Relaxed structures from a DFT study of one Nb atom on free-standing monolayer 1H-MoS2 with a 21.8° tilt boundary of pentagons and heptagons, with S-S bonds

They can include metastable forms and reference structures, such as a clean host or a free molecule. Learned potentials proposed many of the starting structures, and made any amorphous part.

A slab (Mo40NbS80, net moment 1 μB), relaxed in r2SCAN+rVV10:
121
Lattice="16.932 0 0 0 20.971 0 0 0 17" pbc="T T F"
S 3.803 -0.001 6.861
S 12.34 0 6.931
S 6.685 1.052 6.876
S 15.17 1.402 6.898
S 4.201 3.068 6.914
S 12.675 3.132 6.922
S 7.283 4.02 6.945
S 15.709 4.345 6.915
S 10.251 5.04 6.947
S 1.816 5.063 6.949
S 13.219 6.168 6.947
S 2.374 8.235 6.917
S 10.788 8.243 6.914
S 5.458 9.047 6.892
S 13.885 9.075 6.885
S 5.459 11.926 6.892
S 13.886 11.899 6.886
S 2.375 12.738 6.918
S 10.79 12.731 6.914
S 13.222 14.806 6.948
S 10.254 15.932 6.948
S 15.712 16.63 6.917
S 7.286 16.953 6.946
S 12.678 17.842 6.923
S 4.206 17.904 6.915
S 15.174 19.574 6.899
S 6.689 19.923 6.878
S 1.175 1.799 7.029
S 9.758 1.766 6.997
S 4.822 6.077 6.957
S 7.91 7.186 6.969
S 16.383 7.314 6.961
S 8.381 10.486 6.986
S 16.844 10.487 6.978
S 16.384 13.66 6.962
S 7.911 13.787 6.97
S 4.824 14.896 6.958
S 1.819 15.909 6.95
S 1.18 19.167 7.028
S 9.76 19.204 6.997
Mo 2.151 -0.002 8.499
Mo 10.56 -0.001 8.501
Nb 16.407 0.006 8.501
Mo 4.839 1.414 8.5
Mo 13.359 1.492 8.501
Mo 7.949 2.302 8.502
Mo 16.293 2.698 8.5
Mo 2.421 3.314 8.501
Mo 10.896 3.314 8.502
Mo 5.444 4.368 8.502
Mo 13.873 4.517 8.502
Mo 8.477 5.418 8.504
Mo 0.042 5.592 8.502
Mo 2.995 6.444 8.504
Mo 11.401 6.464 8.505
Mo 6.09 7.401 8.505
Mo 14.53 7.464 8.505
Mo 0.616 8.735 8.505
Mo 9.047 8.681 8.506
Mo 3.749 9.337 8.506
Mo 12.177 9.342 8.507
Mo 6.49 10.486 8.506
Mo 14.936 10.487 8.506
Mo 3.749 11.636 8.506
Mo 12.177 11.632 8.507
Mo 0.617 12.238 8.506
Mo 9.048 12.293 8.507
Mo 14.532 13.509 8.506
Mo 6.091 13.571 8.506
Mo 2.997 14.528 8.505
Mo 11.403 14.509 8.505
Mo 0.044 15.382 8.504
Mo 8.48 15.554 8.505
Mo 13.877 16.457 8.503
Mo 5.447 16.604 8.503
Mo 2.425 17.657 8.502
Mo 10.899 17.658 8.503
Mo 16.297 18.277 8.501
Mo 7.952 18.671 8.502
Mo 13.362 19.482 8.501
Mo 4.842 19.558 8.501
S 1.173 1.798 9.972
S 9.757 1.766 10.007
S 4.822 6.074 10.05
S 7.909 7.184 10.041
S 16.383 7.312 10.047
S 8.381 10.486 10.026
S 16.845 10.487 10.034
S 16.384 13.662 10.048
S 7.911 13.788 10.041
S 1.179 19.17 9.973
S 9.76 19.205 10.008
S 3.802 0 10.139
S 12.34 0.001 10.071
S 6.684 1.052 10.126
S 15.17 1.402 10.103
S 4.201 3.066 10.088
S 12.675 3.13 10.082
S 7.283 4.019 10.06
S 15.709 4.342 10.088
S 10.251 5.038 10.06
S 1.816 5.061 10.055
S 13.22 6.165 10.061
S 2.374 8.233 10.093
S 10.788 8.241 10.098
S 5.458 9.046 10.12
S 13.886 9.074 10.127
S 5.459 11.926 10.12
S 13.886 11.9 10.127
S 2.375 12.739 10.094
S 10.79 12.732 10.098
S 13.222 14.808 10.062
S 4.824 14.898 10.051
S 1.819 15.911 10.057
S 10.254 15.934 10.061
S 15.712 16.633 10.089
S 7.286 16.955 10.061
S 12.678 17.844 10.082
S 4.206 17.906 10.09
S 15.174 19.574 10.103
S 6.689 19.923 10.125

A slab (Mo40NbS80, net moment 1 μB), relaxed in r2SCAN+rVV10:
121
Lattice="16.932 0 0 0 20.971 0 0 0 17" pbc="T T F"
S 3.742 0.084 6.899
S 6.717 1.036 6.875
S 15.285 1.357 6.899
S 4.306 3.122 6.907
S 12.755 3.096 6.931
S 7.359 4.017 6.947
S 15.805 4.289 6.93
S 10.316 5.028 6.941
S 1.886 5.139 6.935
S 13.289 6.124 6.941
S 10.826 8.216 6.903
S 2.402 8.269 6.904
S 13.909 9.039 6.875
S 5.482 9.066 6.884
S 5.433 11.945 6.882
S 13.845 11.859 6.875
S 10.744 12.708 6.906
S 2.344 12.756 6.913
S 13.148 14.757 6.94
S 10.175 15.918 6.942
S 15.635 16.538 6.899
S 7.202 16.953 6.937
S 12.572 17.785 6.922
S 4.087 17.947 6.913
S 15.038 19.409 6.872
S 6.6 19.908 6.88
S 12.367 20.966 6.937
S 9.809 1.782 6.987
S 1.335 1.996 6.983
S 4.886 6.108 6.951
S 7.957 7.193 6.962
S 16.42 7.298 6.952
S 8.379 10.487 6.977
S 16.838 10.469 6.968
S 16.336 13.61 6.95
S 7.858 13.793 6.961
S 4.761 14.924 6.952
S 1.742 15.939 6.957
S 9.689 19.241 7.008
S 1.043 19.328 7.045
Mo 10.575 0.043 8.5
Mo 2.036 0.201 8.501
Mo 4.881 1.457 8.5
Mo 13.468 1.463 8.501
Mo 8 2.277 8.5
Mo 16.47 2.639 8.501
Mo 10.955 3.304 8.5
Mo 2.533 3.425 8.5
Mo 5.53 4.405 8.499
Mo 13.957 4.476 8.5
Mo 8.542 5.423 8.499
Mo 0.103 5.593 8.499
Mo 11.466 6.438 8.498
Mo 3.055 6.493 8.499
Mo 6.138 7.429 8.498
Mo 14.574 7.439 8.498
Mo 0.636 8.734 8.498
Mo 9.086 8.682 8.498
Mo 12.198 9.309 8.497
Mo 3.765 9.361 8.497
Mo 6.489 10.508 8.497
Mo 14.929 10.463 8.497
Mo 12.142 11.597 8.497
Mo 3.731 11.655 8.497
Mo 0.59 12.22 8.497
Mo 9.006 12.293 8.497
Mo 14.48 13.468 8.497
Mo 6.041 13.595 8.497
Mo 11.331 14.479 8.498
Mo 2.942 14.555 8.498
Mo 16.91 15.322 8.498
Mo 8.406 15.556 8.498
Mo 13.793 16.397 8.499
Mo 5.357 16.636 8.499
Mo 10.804 17.643 8.499
Mo 2.308 17.724 8.499
Mo 16.241 18.152 8.499
Mo 7.867 18.653 8.5
Mo 13.286 19.402 8.5
Mo 4.744 19.59 8.5
Nb 16.157 20.731 8.5
S 9.809 1.782 10.014
S 1.336 1.997 10.018
S 4.886 6.109 10.047
S 7.958 7.194 10.034
S 16.42 7.3 10.045
S 8.379 10.487 10.017
S 16.837 10.47 10.026
S 16.335 13.609 10.045
S 7.858 13.792 10.034
S 4.761 14.923 10.044
S 1.742 15.938 10.04
S 9.689 19.24 9.992
S 1.043 19.326 9.955
S 3.742 0.084 10.101
S 6.717 1.036 10.125
S 15.286 1.357 10.102
S 4.307 3.123 10.093
S 12.755 3.097 10.069
S 7.359 4.018 10.052
S 15.804 4.29 10.07
S 10.316 5.029 10.057
S 1.886 5.141 10.064
S 13.289 6.126 10.056
S 10.826 8.217 10.092
S 2.402 8.27 10.092
S 13.909 9.041 10.119
S 5.482 9.067 10.111
S 5.433 11.944 10.112
S 13.845 11.859 10.119
S 10.744 12.707 10.089
S 2.344 12.755 10.082
S 13.148 14.755 10.055
S 10.175 15.917 10.055
S 15.635 16.537 10.098
S 7.202 16.952 10.061
S 12.572 17.784 10.077
S 4.087 17.946 10.085
S 15.038 19.408 10.128
S 6.6 19.908 10.12
S 12.367 20.966 10.064

A slab (Mo40NbS80, net moment 3 μB), relaxed in r2SCAN+rVV10:
121
Lattice="16.932 0 0 0 20.971 0 0 0 17" pbc="T T F"
S 12.363 0.006 6.94
S 6.595 1.061 6.882
S 15.033 1.562 6.875
S 4.082 3.022 6.914
S 12.568 3.184 6.923
S 7.197 4.015 6.936
S 15.63 4.43 6.899
S 10.171 5.051 6.94
S 4.757 6.044 6.948
S 13.144 6.212 6.937
S 16.33 7.359 6.944
S 2.339 8.213 6.906
S 10.739 8.261 6.899
S 5.429 9.025 6.875
S 13.84 9.111 6.867
S 5.477 11.904 6.876
S 13.904 11.932 6.868
S 2.397 12.704 6.897
S 10.82 12.757 6.897
S 16.415 13.675 6.946
S 13.284 14.849 6.937
S 4.881 14.864 6.947
S 1.881 15.833 6.933
S 10.311 15.945 6.939
S 15.8 16.685 6.929
S 7.354 16.954 6.946
S 4.301 17.849 6.906
S 12.75 17.877 6.932
S 15.281 19.615 6.901
S 6.712 19.933 6.876
S 3.737 20.886 6.901
S 1.037 1.64 7.048
S 9.685 1.729 7.009
S 1.737 5.029 6.955
S 7.853 7.175 6.955
S 8.375 10.484 6.97
S 16.833 10.501 6.96
S 7.952 13.78 6.956
S 1.331 18.974 6.984
S 9.804 19.19 6.988
Nb 16.151 0.241 8.505
Mo 4.739 1.379 8.502
Mo 13.281 1.569 8.503
Mo 7.862 2.317 8.501
Mo 16.238 2.818 8.502
Mo 2.303 3.247 8.5
Mo 10.8 3.328 8.5
Mo 5.353 4.334 8.498
Mo 13.788 4.574 8.498
Mo 8.401 5.414 8.496
Mo 16.905 5.649 8.496
Mo 2.938 6.415 8.494
Mo 11.326 6.492 8.494
Mo 6.037 7.376 8.492
Mo 14.475 7.504 8.492
Mo 9.001 8.676 8.49
Mo 0.584 8.75 8.49
Mo 3.726 9.315 8.489
Mo 12.136 9.374 8.489
Mo 6.484 10.462 8.489
Mo 14.924 10.508 8.489
Mo 3.759 11.609 8.489
Mo 12.192 11.662 8.489
Mo 0.63 12.238 8.49
Mo 9.08 12.29 8.491
Mo 6.133 13.54 8.492
Mo 14.568 13.532 8.492
Mo 3.049 14.477 8.494
Mo 11.461 14.533 8.494
Mo 0.097 15.378 8.496
Mo 8.537 15.547 8.496
Mo 13.952 16.495 8.498
Mo 5.525 16.565 8.498
Mo 2.528 17.545 8.5
Mo 10.951 17.666 8.5
Mo 16.466 18.333 8.502
Mo 7.994 18.692 8.501
Mo 4.876 19.513 8.502
Mo 13.464 19.508 8.503
Mo 2.031 20.769 8.503
Mo 10.571 20.929 8.503
S 1.039 1.643 9.957
S 9.685 1.732 9.993
S 1.737 5.035 10.038
S 4.757 6.05 10.041
S 7.853 7.179 10.03
S 16.33 7.364 10.04
S 8.374 10.483 10.01
S 16.832 10.501 10.019
S 16.414 13.67 10.039
S 7.952 13.775 10.03
S 4.881 14.859 10.042
S 1.332 18.972 10.02
S 9.804 19.187 10.014
S 12.362 0.006 10.067
S 6.595 1.062 10.121
S 15.034 1.564 10.132
S 4.082 3.026 10.085
S 12.567 3.189 10.078
S 7.197 4.019 10.06
S 15.63 4.436 10.098
S 10.171 5.056 10.053
S 13.144 6.218 10.052
S 2.339 8.217 10.075
S 10.739 8.265 10.082
S 5.428 9.027 10.104
S 13.839 9.113 10.112
S 5.476 11.902 10.103
S 13.903 11.93 10.111
S 2.397 12.699 10.085
S 10.821 12.753 10.086
S 13.284 14.843 10.052
S 1.881 15.827 10.061
S 10.311 15.94 10.054
S 15.8 16.679 10.068
S 7.354 16.95 10.052
S 4.302 17.846 10.094
S 12.75 17.872 10.07
S 15.281 19.613 10.106
S 6.712 19.933 10.127
S 3.737 20.886 10.103
